Relaxed crystal structures

Lu5IrSb2 (I4/mcm), relaxed in r2SCAN:
{"group": "I4/mcm", "cell": {"a": 11.537, "c": 6.045}, "sites": [["Lu", "4b", 0, 0.5, 0.25], ["Lu", "16k", 0.0734, 0.1958, 0], ["Ir", "4a", 0, 0, 0.25], ["Sb", "8h", 0.1607, 0.6607, 0]]}

Lu5IrSb3 (P63/mcm), relaxed in r2SCAN:
{"group": "P6_3/mcm", "cell": {"a": 8.955, "c": 6.249}, "sites": [["Lu", "4d", "1/3", "2/3", 0], ["Lu", "6g", 0.2486, 0, 0.25], ["Sb", "6g", 0.6022, 0, 0.25], ["Ir", "2b", 0, 0, 0]]}

Lu5IrPb2 (I4/mcm), relaxed in r2SCAN:
{"group": "I4/mcm", "cell": {"a": 11.729, "c": 5.995}, "sites": [["Lu", "4b", 0, 0.5, 0.25], ["Lu", "16k", 0.0753, 0.1937, 0], ["Ir", "4a", 0, 0, 0.25], ["Pb", "8h", 0.1591, 0.6591, 0]]}

Lu5IrTl2 (I4/mcm), relaxed in r2SCAN:
{"group": "I4/mcm", "cell": {"a": 11.639, "c": 5.968}, "sites": [["Lu", "4b", 0, 0.5, 0.25], ["Lu", "16k", 0.0761, 0.1958, 0], ["Ir", "4a", 0, 0, 0.25], ["Tl", "8h", 0.1597, 0.6597, 0]]}

Lu5IrPb4 (P4/mcc), relaxed in r2SCAN:
{"group": "P4/mcc", "cell": {"a": 9.272, "c": 6.174}, "sites": [["Ir", "2a", 0, 0, 0.25], ["Lu", "2c", 0.5, 0.5, 0.25], ["Lu", "8m", 0.2384, 0.0998, 0], ["Pb", "8m", 0.187, 0.4313, 0]]}

Lu5IrBi2 (I4/mcm), relaxed in r2SCAN:
{"group": "I4/mcm", "cell": {"a": 11.735, "c": 6.095}, "sites": [["Lu", "4b", 0, 0.5, 0.25], ["Lu", "16k", 0.0713, 0.1925, 0], ["Ir", "4a", 0, 0, 0.25], ["Bi", "8h", 0.1621, 0.6621, 0]]}

Lu4IrBi2 (I4/mcm), relaxed in r2SCAN:
{"group": "I4/mcm", "cell": {"a": 11.491, "c": 5.794}, "sites": [["Lu", "16k", 0.0797, 0.1976, 0], ["Ir", "4a", 0, 0, 0.25], ["Bi", "8h", 0.1448, 0.6448, 0]]}

Lu5IrPb2 (Cmcm), relaxed in r2SCAN:
{"group": "Cmcm", "cell": {"a": 15.012, "b": 8.594, "c": 6.269}, "sites": [["Lu", "8e", 0.3562, 0, 0], ["Lu", "4c", 0, 0.2445, 0.25], ["Lu", "8g", 0.1116, 0.8667, 0.25], ["Ir", "4c", 0, 0.6023, 0.25], ["Pb", "8g", 0.2986, 0.6891, 0.25]]}

Lu5IrPb2 (Ima2), relaxed in r2SCAN:
{"group": "Ima2", "cell": {"a": 13.396, "b": 7.895, "c": 7.788}, "sites": [["Pb", "4a", 0, 0, 0], ["Lu", "4b", 0.25, -0.0189, 0.0242], ["Lu", "8c", 0.3856, 0.6771, 0.1789], ["Lu", "8c", 0.3946, 0.3678, 0.8554], ["Ir", "4b", 0.25, 0.8687, 0.3759], ["Pb", "4b", 0.25, 0.1412, 0.6547]]}
